Relaxed surfaces of Tl2MnGeTe4 (I-42m)

Miller indices refer to the conventional cell with roughly a = 8.6 Å, c = 7.0 Å. A slab's termination, or an adsorbate's site, needn't be the most stable one. Unless it was free, the lattice is the bulk crystal's, which may come from another functional.

A (110) slab (4 Ge, 4 Mn, 16 Te and 8 Tl atoms), relaxed in r2SCAN:
32
Lattice="6.9876 0 0 0 12.1367 0 0 0 26.5367" pbc="T T F"
Tl 3.476 2.919 7.645
Tl 3.476 9.217 7.645
Te 1.973 6.068 8.138
Te 5.32 0 8.209
Mn 0.045 6.068 10.083
Ge 6.982 0 10.201
Te 5.134 4.038 10.217
Ge 3.483 6.068 10.245
Te 5.134 8.099 10.217
Mn 3.518 0 10.319
Te 1.64 2.038 10.262
Te 1.64 10.099 10.262
Te 1.797 6.068 12.241
Te 5.426 0 12.305
Tl 6.972 3.063 13.225
Tl 6.972 9.074 13.225
Tl 3.478 3.034 13.311
Tl 3.478 9.102 13.311
Te 1.918 0 14.237
Te 5.278 6.068 14.298
Mn 0.008 0 16.219
Ge 3.473 0 16.343
Te 5.118 2.037 16.28
Te 1.627 4.038 16.322
Ge 6.964 6.068 16.296
Te 1.627 8.099 16.322
Te 5.118 10.1 16.28
Mn 3.524 6.068 16.452
Te 1.808 0 18.333
Te 5.451 6.068 18.4
Tl 6.956 2.919 18.895
Tl 6.956 9.217 18.895

A (101) slab (8 Ge, 8 Mn, 32 Te and 16 Tl atoms), relaxed in r2SCAN with the first 20 atoms held:
64
Lattice="11.0669 0 0 0 17.1639 0 0 0 25.2372" pbc="T T F"
Te 9.891 2.845 10.793
Te 4.358 7.136 10.793
Te 9.891 11.427 10.793
Te 4.358 15.718 10.793
Te 2.116 1.446 12.619
Te 7.649 5.737 12.619
Te 2.116 10.028 12.619
Te 7.649 14.319 12.619
Mn 4.412 0 13.149
Tl 9.945 0 13.149
Tl 4.412 4.291 13.149
Mn 9.945 4.291 13.149
Mn 4.412 8.582 13.149
Tl 9.945 8.582 13.149
Tl 4.412 12.873 13.149
Mn 9.945 12.873 13.149
Te 6.708 1.446 13.679
Te 1.175 5.737 13.679
Te 6.708 10.028 13.679
Te 1.175 14.319 13.679
Te 3.338 5.714 6.71
Te 3.338 14.296 6.71
Tl 5.255 8.484 7.632
Tl 5.255 17.066 7.632
Mn 1.702 7.489 7.683
Mn 1.702 16.071 7.683
Tl 10.896 4.168 7.906
Tl 10.896 12.75 7.906
Te 2.399 1.482 8.178
Te 2.399 10.064 8.178
Te 7.775 5.797 8.289
Te 7.775 14.379 8.289
Mn 5.072 5.235 8.68
Mn 5.072 13.816 8.68
Te 0.002 7.149 9.755
Te 0.002 15.731 9.755
Te 5.55 2.898 9.986
Te 5.55 11.48 9.986
Ge 2.134 0.035 10.368
Ge 7.713 4.302 10.44
Ge 2.134 8.617 10.368
Ge 7.713 12.884 10.44
Tl 7.602 0.007 10.624
Tl 7.602 8.589 10.624
Tl 1.955 4.485 10.711
Tl 1.955 13.066 10.711
Ge 1.407 3.376 14.872
Ge 1.407 11.958 14.872
Te 10.045 2.646 15.343
Te 4.526 6.949 15.339
Te 10.045 11.228 15.343
Te 4.526 15.53 15.339
Ge 6.607 8.508 15.827
Ge 6.607 17.09 15.827
Tl 7.008 4.315 15.913
Tl 7.008 12.897 15.913
Te 8.78 7.202 16.039
Te 8.78 15.784 16.039
Te 3.687 2.454 16.118
Te 3.687 11.036 16.118
Tl 1.689 8.438 16.156
Tl 1.689 17.02 16.156
Te 5.894 1.48 17.778
Te 5.894 10.062 17.778

A (100) slab (4 Ge, 4 Mn, 16 Te and 8 Tl atoms), relaxed in r2SCAN:
32
Lattice="6.9876 0 0 0 8.5819 0 0 0 30.1647" pbc="T T F"
Te 1.884 1.469 7.227
Te 5.103 7.113 7.227
Mn 0 0 8.583
Ge 3.494 0 8.618
Tl 0 4.291 8.829
Tl 3.494 4.291 8.821
Te 5.132 1.442 10.099
Te 1.856 7.14 10.099
Te 1.625 2.859 11.499
Te 5.363 5.722 11.499
Tl 0 0 12.9
Tl 3.494 0 12.9
Ge 0 4.291 12.978
Mn 3.494 4.291 12.959
Te 5.348 2.837 14.403
Te 1.64 5.745 14.403
Te 1.854 1.454 15.763
Te 5.134 7.128 15.763
Mn 0 0 17.206
Ge 3.494 0 17.188
Tl 0 4.291 17.267
Tl 3.494 4.291 17.264
Te 5.118 1.431 18.667
Te 1.869 7.151 18.667
Te 1.638 2.849 20.066
Te 5.35 5.733 20.066
Tl 0 0 21.343
Tl 3.494 0 21.337
Ge 0 4.291 21.547
Mn 3.494 4.291 21.582
Te 5.378 2.822 22.939
Te 1.61 5.76 22.939

A (201) slab (6 Ge, 6 Mn, 24 Te and 12 Tl atoms), relaxed in r2SCAN:
48
Lattice="8.5819 0 0 0 16.3998 0 0 0 24.2969" pbc="T T F"
Te 1.437 15.605 7.159
Tl 0.371 4.5 7.428
Te 2.787 7.538 7.358
Te 3.011 2.768 7.722
Te 1.395 11.22 7.839
Tl 4.213 12.948 7.792
Ge 0.492 13.503 8.179
Mn 3.429 5.187 8.629
Te 5.771 10.32 9.009
Tl 3.992 0.045 9.193
Te 7.078 2.402 9.181
Mn 0.009 0.128 9.338
Tl 0.104 8.097 9.339
Ge 4.258 8.221 9.376
Te 7.181 14.135 9.724
Te 5.719 6.097 9.811
Te 1.443 5.164 10.817
Te 2.934 13.448 11.014
Tl 4.236 2.932 11.145
Ge 0.042 2.945 11.2
Mn 4.366 11.089 11.235
Tl 0.126 11.091 11.306
Te 2.841 8.825 11.507
Te 1.454 0.789 11.602
Te 5.745 16.339 12.707
Te 7.132 8.303 12.802
Tl 4.417 6.038 13.004
Mn 0.076 6.04 13.075
Ge 4.333 14.184 13.11
Tl 8.526 14.196 13.165
Te 7.225 3.681 13.296
Te 5.733 11.965 13.493
Te 1.427 11.033 14.499
Te 2.891 2.993 14.587
Ge 8.549 8.908 14.934
Mn 4.301 0.6 14.972
Tl 4.395 9.031 14.971
Tl 8.283 0.684 15.116
Te 2.787 14.727 15.129
Te 1.481 6.81 15.3
Mn 7.72 11.942 15.682
Ge 4.784 3.626 16.131
Tl 8.505 4.182 16.519
Te 5.686 5.91 16.47
Te 7.299 14.36 16.587
Tl 4.661 12.627 16.88
Te 7.077 9.59 16.952
Te 5.729 1.523 17.151

A (411) slab (12 Ge, 12 Mn, 48 Te and 24 Tl atoms), relaxed in r2SCAN with the first 36 atoms held:
96
Lattice="11.0669 0 0 4.4861 23.3115 0 0 0 26.3905" pbc="T T F"
Te 8.951 1.918 11.19
Te 7.83 5.773 11.211
Te 5.661 13.574 11.19
Te 4.54 17.429 11.211
Te 4.359 2.904 11.58
Te 12.135 14.56 11.58
Ge 5.571 11.015 11.732
Tl 11.104 11.015 11.732
Tl 7.814 22.671 11.732
Ge 13.347 22.671 11.732
Tl 1.122 1.879 12.729
Mn 6.655 1.879 12.729
Mn 3.365 13.534 12.729
Tl 8.898 13.534 12.729
Te 7.723 10.155 12.946
Te 4.432 21.811 12.946
Te 4.539 6.956 13.184
Te 3.418 10.811 13.206
Te 12.316 18.612 13.184
Te 11.195 22.467 13.206
Te 11.014 7.942 13.575
Te 7.723 19.598 13.575
Ge 4.449 4.398 13.727
Tl 9.982 4.398 13.727
Tl 6.692 16.053 13.727
Ge 12.225 16.053 13.727
Mn 2.243 6.917 14.724
Tl 7.776 6.917 14.724
Tl 4.486 18.572 14.724
Mn 10.02 18.572 14.724
Te 6.601 3.537 14.941
Te 3.311 15.193 14.941
Te 3.418 0.338 15.179
Te 2.297 4.194 15.201
Te 11.194 11.994 15.179
Te 10.073 15.849 15.201
Te 3.414 3.645 7.176
Te 11.19 15.3 7.176
Te 9.79 4.476 7.555
Te 6.499 16.132 7.555
Tl 9.098 0.865 7.979
Tl 5.807 12.521 7.979
Ge 3.511 1.417 8.299
Ge 11.287 13.073 8.299
Mn 1.036 3.532 8.636
Mn 8.813 15.188 8.636
Te 5.526 0.054 8.749
Te 13.302 11.71 8.749
Tl 6.756 3.401 8.952
Tl 3.466 15.057 8.952
Te 10.088 8.51 9.129
Te 6.797 20.166 9.129
Te 1.24 0.79 9.222
Te 9.016 12.445 9.222
Te 5.495 9.556 9.567
Te 13.271 21.212 9.567
Ge 9.96 5.982 9.669
Ge 6.669 17.638 9.669
Tl 4.519 6.001 9.988
Tl 12.295 17.657 9.988
Mn 7.849 8.542 10.706
Mn 4.559 20.197 10.706
Tl 2.072 8.435 10.83
Tl 9.849 20.091 10.83
Te 1.054 5.105 10.891
Te 8.83 16.761 10.891
Te 9.927 1.284 15.47
Te 6.636 12.939 15.47
Ge 11.055 9.444 15.742
Ge 7.765 21.1 15.742
Tl 5.476 9.165 15.956
Tl 13.253 20.821 15.956
Tl 6.769 0.417 16.55
Tl 3.478 12.073 16.55
Mn 1.113 0.27 16.744
Mn 8.889 11.926 16.744
Te 2.158 8.579 16.919
Te 9.934 20.235 16.919
Te 10 5.361 17.038
Te 6.709 17.017 17.038
Te 8.935 9.204 17.19
Te 5.644 20.86 17.19
Ge 10.023 2.8 17.615
Tl 4.288 3.073 17.611
Mn 7.355 4.772 17.592
Ge 6.732 14.456 17.615
Tl 12.064 14.729 17.611
Mn 4.064 16.428 17.592
Te 5.285 6.381 17.677
Te 13.062 18.037 17.677
Tl 2.003 5.733 18.583
Tl 9.78 17.389 18.583
Te 1.101 2.044 18.84
Te 8.877 13.7 18.84
Te 7.855 2.514 19.017
Te 4.565 14.17 19.017

A (332) slab (12 Ge, 12 Mn, 48 Te and 24 Tl atoms), relaxed in r2SCAN with the first 36 atoms held:
96
Lattice="12.1367 0 0 0 24.2226 0 0 0 24.9033" pbc="T T F"
Ge 0 3.024 10.701
Mn 6.068 3.024 10.701
Ge 0 15.135 10.701
Mn 6.068 15.135 10.701
Te 2.045 4.437 11.519
Te 10.092 4.437 11.519
Te 2.045 16.548 11.519
Te 10.092 16.548 11.519
Te 0 8.682 11.615
Tl 3.034 10.591 11.576
Tl 9.103 10.591 11.576
Te 0 20.794 11.615
Tl 3.034 22.702 11.576
Tl 9.103 22.702 11.576
Te 0 0.586 11.653
Te 0 12.697 11.653
Mn 0 6.047 12.452
Ge 6.068 6.047 12.452
Mn 0 18.158 12.452
Ge 6.068 18.158 12.452
Tl 3.034 1.503 13.327
Tl 9.103 1.503 13.327
Te 4.024 7.46 13.27
Te 8.113 7.46 13.27
Tl 3.034 13.615 13.327
Tl 9.103 13.615 13.327
Te 4.024 19.571 13.27
Te 8.113 19.571 13.27
Te 6.068 3.61 13.403
Te 6.068 11.706 13.365
Te 6.068 15.721 13.403
Te 6.068 23.817 13.365
Ge 0 9.071 14.202
Mn 6.068 9.071 14.202
Ge 0 21.182 14.202
Mn 6.068 21.182 14.202
Ge 0 9.086 7.925
Ge 0 21.197 7.925
Te 0 6.617 7.958
Te 2.064 10.519 8.037
Te 10.073 10.519 8.037
Te 0 18.728 7.958
Te 2.064 22.63 8.037
Te 10.073 22.63 8.037
Te 0 2.662 8.141
Te 0 14.774 8.141
Tl 3.031 4.197 8.321
Tl 9.106 4.197 8.321
Tl 3.031 16.308 8.321
Tl 9.106 16.308 8.321
Mn 0 0.021 8.917
Mn 0 12.133 8.917
Ge 6.068 12.095 8.94
Ge 6.068 24.206 8.94
Te 4.028 1.443 9.813
Te 8.109 1.443 9.813
Tl 3.005 7.556 9.835
Tl 9.132 7.556 9.835
Te 4.028 13.554 9.813
Te 8.109 13.554 9.813
Tl 3.005 19.668 9.835
Tl 9.132 19.668 9.835
Te 6.068 5.644 9.873
Te 6.068 17.756 9.873
Te 6.068 9.746 9.962
Te 6.068 21.857 9.962
Mn 0 0.218 14.588
Mn 0 12.33 14.588
Te 2.037 10.506 14.967
Te 10.1 10.506 14.967
Te 2.037 22.617 14.967
Te 10.1 22.617 14.967
Tl 2.715 4.53 15.101
Tl 9.421 4.53 15.101
Tl 2.715 16.642 15.101
Tl 9.421 16.642 15.101
Te 0 6.644 15.153
Te 0 18.756 15.153
Te 0 2.744 15.25
Te 0 14.855 15.25
Ge 6.068 0.028 15.922
Ge 6.068 12.139 15.922
Mn 6.068 3.331 16.297
Mn 6.068 15.442 16.297
Tl 3.51 7.703 16.623
Tl 8.627 7.703 16.623
Tl 3.51 19.814 16.623
Tl 8.627 19.814 16.623
Te 4.096 1.533 16.691
Te 8.041 1.533 16.691
Te 4.096 13.644 16.691
Te 8.041 13.644 16.691
Te 6.068 9.719 16.916
Te 6.068 21.831 16.916
Te 6.068 5.724 17.218
Te 6.068 17.835 17.218

A (213) slab (12 Ge, 12 Mn, 48 Te and 24 Tl atoms), relaxed in r2SCAN with the first 38 atoms held:
96
Lattice="14.0045 0 0 5.259 18.4551 0 0 0 26.3688" pbc="T T F"
Te 7.902 5.057 11.204
Te 14.904 5.057 11.204
Te 11.446 17.364 11.182
Te 18.448 17.364 11.182
Te 9.56 13.26 11.333
Te 16.562 13.26 11.333
Ge 3.486 4.993 11.593
Ge 10.489 4.993 11.593
Tl 6.116 14.22 11.593
Tl 13.118 14.22 11.593
Tl 0.857 1.751 12.589
Tl 7.859 1.751 12.589
Mn 3.486 10.979 12.589
Mn 10.489 10.979 12.589
Te 4.301 2.743 12.654
Te 11.303 2.743 12.654
Te 6.187 10.881 13.174
Te 13.189 10.881 13.174
Te 7.902 17.03 13.195
Te 14.904 17.03 13.195
Te 4.301 6.778 13.325
Te 11.303 6.778 13.325
Tl 7.859 7.737 13.585
Tl 14.861 7.737 13.585
Ge 10.489 16.965 13.585
Ge 17.491 16.965 13.585
Mn 5.23 4.496 14.58
Mn 12.232 4.496 14.58
Tl 7.859 13.723 14.58
Tl 14.861 13.723 14.58
Te 4.301 14.716 14.645
Te 11.303 14.716 14.645
Te 7.93 4.399 15.165
Te 14.933 4.399 15.165
Te 9.645 10.547 15.186
Te 16.647 10.547 15.186
Te 6.044 0.295 15.316
Te 13.047 0.295 15.316
Te 18.277 18.01 7.113
Te 14.742 7.788 7.23
Te 9.331 11.357 7.221
Te 7.931 8.149 7.317
Ge 15.425 17.94 7.428
Tl 3.39 9.638 7.535
Tl 11.553 9.095 7.678
Tl 11.267 13.806 8.396
Ge 6.483 17.807 8.385
Tl 17.974 14.768 8.576
Te 14.84 15.662 8.647
Te 7.746 15.662 8.775
Te 4.34 5.495 9.187
Te 11.414 5.538 9.227
Te 9.553 1.251 9.313
Mn 8.978 6.844 9.311
Mn 15.921 6.752 9.287
Tl 12.643 2.271 9.441
Ge 15.774 11.505 9.409
Te 2.433 1.304 9.454
Te 5.979 11.612 9.54
Tl 5.879 2.354 9.663
Ge 8.528 11.418 9.674
Te 13.134 11.443 9.686
Tl 6.022 8.372 10.281
Mn 15.678 17.435 10.536
Tl 13.091 8.161 10.609
Mn 8.772 17.466 10.61
Te 9.52 9.2 10.804
Te 16.547 9.168 10.751
Mn 13.114 16.611 15.52
Ge 5.253 10.498 15.571
Ge 12.32 10.502 15.611
Tl 2.476 1 15.699
Tl 9.648 1.042 15.961
Mn 5.451 16.491 16.306
Tl 2.931 7.376 16.463
Te 6.116 8.243 16.62
Te 13.019 8.234 16.775
Tl 9.887 7.289 16.864
Te 4.355 3.98 17.198
Te 11.371 3.983 17.198
Ge 6.835 3.518 17.252
Ge 13.834 3.508 17.259
Te 6.149 12.277 17.255
Mn 7.894 10.167 17.447
Te 12.965 12.314 17.4
Te 7.86 16.374 17.466
Te 14.854 16.444 17.456
Tl 16.998 13.972 17.676
Tl 9.714 13 17.86
Tl 4.629 0.809 18.514
Mn 11.969 10.047 18.505
Tl 12.02 0.113 18.647
Te 0.928 1.917 18.77
Te 7.839 1.902 18.799
Te 5.49 16.108 18.984
Te 9.563 9.849 19.485

A (211) slab (8 Ge, 8 Mn, 32 Te and 16 Tl atoms), relaxed in r2SCAN with the first 32 atoms held:
64
Lattice="11.0669 0 0 2.243 13.8237 0 0 0 26.1738" pbc="T T F"
Tl 3.327 2.124 10.564
Ge 8.861 2.124 10.564
Tl 4.449 9.036 10.564
Ge 9.982 9.036 10.564
Te 8.951 4.73 10.783
Te 10.073 11.642 10.783
Te 4.359 5.561 11.442
Te 5.48 12.473 11.442
Te 11.013 0.95 11.478
Te 12.135 7.861 11.478
Te 6.709 1.503 11.917
Te 7.83 8.415 11.917
Tl 1.122 4.248 12.246
Mn 6.655 4.248 12.246
Tl 2.243 11.16 12.246
Mn 7.776 11.16 12.246
Ge 4.449 6.372 13.928
Tl 9.982 6.372 13.928
Ge 5.571 13.284 13.928
Tl 11.104 13.284 13.928
Te 3.418 2.066 14.147
Te 4.539 8.978 14.147
Te 9.892 2.897 14.806
Te 6.601 5.197 14.842
Te 11.014 9.809 14.806
Te 7.723 12.109 14.842
Te 2.297 5.751 15.281
Te 3.418 12.663 15.281
Mn 1.122 1.584 15.61
Tl 6.655 1.584 15.61
Mn 2.243 8.496 15.61
Tl 7.776 8.496 15.61
Te 2.328 0.591 7.401
Tl 8.941 4.636 7.442
Te 3.45 7.503 7.401
Tl 10.063 11.547 7.442
Ge 3.495 5.035 7.832
Ge 4.617 11.947 7.832
Te 5.497 3.582 7.871
Te 6.618 10.494 7.871
Te 8.742 1.369 8.055
Te 9.863 8.281 8.055
Te 1.201 4.263 8.574
Te 2.323 11.175 8.574
Mn 11.082 0.145 8.86
Mn 12.204 7.057 8.86
Tl 6.663 6.835 9.075
Tl 7.785 13.747 9.075
Ge 9.961 3.718 17.293
Ge 11.083 10.629 17.293
Tl 4.296 3.559 17.426
Te 10.01 6.315 17.401
Tl 5.418 10.471 17.426
Te 11.131 13.227 17.401
Mn 7.335 5.61 17.692
Mn 8.456 12.521 17.692
Te 1.075 2.577 18.175
Te 2.197 9.489 18.175
Te 4.374 0.463 18.275
Te 5.495 7.375 18.275
Te 7.776 3.032 18.495
Te 8.898 9.944 18.495
Tl 2.461 6.266 18.735
Tl 3.582 13.178 18.735

A (312) slab (10 Ge, 10 Mn, 40 Te and 20 Tl atoms), relaxed in r2SCAN with the first 28 atoms held:
80
Lattice="14.0045 0 0 6.9729 17.1459 0 0 0 25.1162" pbc="T T F"
Te 4.416 4.017 10.694
Te 11.418 4.017 10.694
Te 7.817 6.742 10.858
Te 14.819 6.742 10.858
Tl 4.373 7.513 11.486
Tl 11.375 7.513 11.486
Tl 7.859 16.086 11.486
Tl 14.861 16.086 11.486
Te 7.96 2.575 12.139
Te 14.962 2.575 12.139
Te 11.303 16.716 12.255
Te 18.306 16.716 12.255
Mn 5.259 2.157 12.558
Mn 12.261 2.157 12.558
Ge 8.745 10.73 12.558
Ge 15.748 10.73 12.558
Te 6.159 10.451 12.837
Te 13.161 10.451 12.837
Te 9.56 13.177 13.001
Te 16.562 13.177 13.001
Tl 2.63 5.374 13.63
Tl 9.632 5.374 13.63
Tl 6.116 13.947 13.63
Tl 13.118 13.947 13.63
Te 9.703 9.01 14.282
Te 16.705 9.01 14.282
Te 6.074 6.004 14.399
Te 13.076 6.004 14.399
Tl 4.83 4.224 7.042
Tl 11.833 4.224 7.042
Te 4.447 7.192 7.887
Te 11.449 7.192 7.887
Te 7.979 3.798 8.029
Te 14.981 3.798 8.029
Te 6.114 0.288 8.5
Te 13.117 0.288 8.5
Te 9.596 14.722 8.545
Te 16.598 14.722 8.545
Ge 12.026 15.245 8.907
Ge 19.028 15.245 8.907
Mn 2.625 5.759 9.06
Mn 9.627 5.759 9.06
Tl 6.191 9.669 9.275
Tl 13.194 9.669 9.275
Tl 2.864 1.112 9.356
Tl 9.866 1.112 9.356
Te 6.159 13.26 9.981
Te 13.161 13.26 9.981
Te 9.588 10.238 10.155
Te 16.59 10.238 10.155
Ge 7.032 4.307 10.399
Ge 14.034 4.307 10.399
Mn 10.439 12.837 10.372
Mn 17.441 12.837 10.372
Mn 7.02 8.624 14.706
Mn 14.023 8.624 14.706
Ge 10.511 17.125 14.715
Ge 17.513 17.125 14.715
Te 7.934 16.768 14.946
Te 14.937 16.768 14.946
Te 4.292 2.453 15.126
Te 11.294 2.453 15.126
Tl 7.662 2.84 15.66
Tl 14.664 2.84 15.66
Mn 9.08 14.314 15.656
Mn 16.083 14.314 15.656
Tl 11.625 11.803 15.891
Tl 18.627 11.803 15.891
Te 11.517 15.377 16.331
Te 18.519 15.377 16.331
Ge 4.854 6.849 16.456
Ge 11.856 6.849 16.456
Te 7.609 12.456 16.771
Te 14.612 12.456 16.771
Te 2.626 6.1 17.117
Te 9.628 6.1 17.117
Te 6.001 8.946 17.282
Te 13.003 8.946 17.282
Tl 9.275 9.8 17.58
Tl 16.278 9.8 17.58

A (411) slab (12 Ge, 12 Mn, 48 Te and 24 Tl atoms), relaxed in r2SCAN with the first 44 atoms held:
96
Lattice="11.0669 0 0 4.4861 23.3115 0 0 0 28.3854" pbc="T T F"
Te 11.014 11.101 11.58
Te 7.723 22.757 11.58
Ge 4.449 7.557 11.732
Tl 9.982 7.557 11.732
Tl 6.692 19.213 11.732
Ge 12.225 19.213 11.732
Mn 2.243 10.076 12.729
Tl 7.776 10.076 12.729
Tl 4.486 21.732 12.729
Mn 10.02 21.732 12.729
Te 6.601 6.696 12.946
Te 14.378 18.352 12.946
Te 3.418 3.498 13.184
Te 2.297 7.353 13.206
Te 11.194 15.153 13.184
Te 10.073 19.009 13.206
Te 9.892 4.484 13.575
Te 6.602 16.139 13.575
Ge 3.327 0.939 13.727
Tl 8.861 0.939 13.727
Tl 5.571 12.595 13.727
Ge 11.104 12.595 13.727
Mn 1.122 3.458 14.724
Tl 6.655 3.458 14.724
Tl 3.365 15.114 14.724
Mn 8.898 15.114 14.724
Te 5.48 0.079 14.941
Te 13.256 11.734 14.941
Te 1.175 0.735 15.201
Te 10.073 8.536 15.179
Te 8.952 12.391 15.201
Te 6.782 20.191 15.179
Te 5.48 9.522 15.57
Te 13.257 21.178 15.57
Tl 4.449 5.977 15.721
Ge 9.982 5.977 15.721
Ge 6.692 17.633 15.721
Tl 12.225 17.633 15.721
Tl 2.243 8.496 16.719
Mn 7.776 8.496 16.719
Mn 4.486 20.152 16.719
Tl 10.02 20.152 16.719
Te 1.068 5.117 16.936
Te 8.844 16.773 16.936
Te 2.292 0.165 7.108
Te 8.669 1.058 7.545
Tl 12.446 20.917 7.952
Ge 6.855 21.275 8.262
Mn 11.004 0.127 8.596
Te 8.879 19.933 8.739
Tl 5.474 0.021 9.001
Te 9.003 5.087 9.133
Te 5.67 16.851 9.166
Te 4.586 20.684 9.216
Te 4.384 6.114 9.565
Te 12.096 17.787 9.55
Ge 8.856 2.556 9.667
Tl 3.631 2.901 9.961
Tl 11.221 14.02 10.008
Ge 5.733 14.603 10.277
Mn 6.717 5.135 10.663
Te 7.751 13.248 10.741
Mn 3.34 16.799 10.674
Te 11.008 1.652 10.875
Tl 8.953 16.698 10.877
Tl 0.982 4.881 10.96
Te 6.736 2.378 11.204
Te 4.527 10.101 11.203
Te 3.447 14.054 11.215
Te 12.325 21.77 11.158
Te 8.879 1.879 17.111
Te 7.821 5.757 17.121
Te 5.648 13.573 17.111
Te 4.502 17.407 17.147
Mn 6.181 1.304 17.52
Te 4.403 3.225 17.507
Te 12.154 14.508 17.471
Tl 11.238 11.223 17.614
Ge 5.585 11.009 17.72
Ge 13.279 22.673 17.722
Tl 7.518 22.204 18.015
Tl 1.509 2.112 18.306
Tl 8.78 13.592 18.59
Mn 3.382 13.526 18.723
Te 7.72 10.178 18.902
Te 12.174 18.542 19.047
Te 4.328 21.753 18.956
Te 11.087 22.397 19.069
Te 3.429 10.811 19.16
Tl 6.463 16.293 19.583
Mn 9.532 17.947 19.602
Ge 12.208 15.991 19.656
Te 7.43 19.514 19.788
Tl 4.122 18.927 20.667
Te 3.318 15.263 20.846
Te 10.043 15.696 21.041
